Crystal record: BaPtCdSn2 (Imm2)

This crystal was modelled from BaPtInSn2 (Imm2; itself a constructed crystal) by replacing In by Cd.

The geometry is from r2SCAN (500 eV cutoff) under symmetry constraints. Values from PBEsol and the machine-learned potential MACE-MPA-0 follow a separate relaxation.

Computing times, on virtual CPUs of a shared AMD EPYC server
Method | k-points | One run
r2SCAN | 9×9×9 | 2.3 min on 1 CPU
PBEsol | 9×9×9 | 89 s on 1 CPU
r2SCAN+SOC | 9×9×9 | 3.2 min on 2 CPUs
HSE06 | 7×7×7 | 65 s on 6 CPUs
MACE-MPA-0 | n/a | under 1 s on 1 CPU
One run is the wall time to compute the 5-atom cell from scratch, at fixed geometry with those k-points, plus any analysis of its bands, orbitals and charges, which differs between methods.

The density of states is a broadened average over interpolated bands, and can be 20% or more from the value at the Fermi level itself.

The crystal is orthorhombic (Imm2). Its primitive cell in extended XYZ format, in Å:
5
Lattice="-4.7654 0 0 0 -4.8771 0 2.3827 2.4385 5.7799" pbc="T T T"
Cd -2.383 0 2.901
Sn 0 0 4.748
Sn 0 -2.439 2.819
Ba 0 0 0.022
Pt -2.383 -2.439 1.603

At 0 K, r2SCAN finds no imaginary vibration at the zone centre.

Formation energy (eV/atom): r2SCAN gives −0.657, PBEsol gives −0.622, MACE-MPA-0 gives −0.602
Volume per atom (Å³): r2SCAN gives 26.87, PBEsol gives 26.05, MACE-MPA-0 gives 27.63
Bulk modulus (GPa): PBEsol gives 65, MACE-MPA-0 gives 48
Density of states at E_F (states/eV per atom): r2SCAN gives 0.43, PBEsol gives 0.46
Shear modulus (GPa): PBEsol gives 23, MACE-MPA-0 gives 19
Debye temperature from elasticity (K): PBEsol gives 183, MACE-MPA-0 gives 167
Highest phonon at Γ (cm⁻¹): r2SCAN gives 166, PBEsol gives 175, MACE-MPA-0 gives 158

It has no band gap in r2SCAN. It has none in HSE06 either.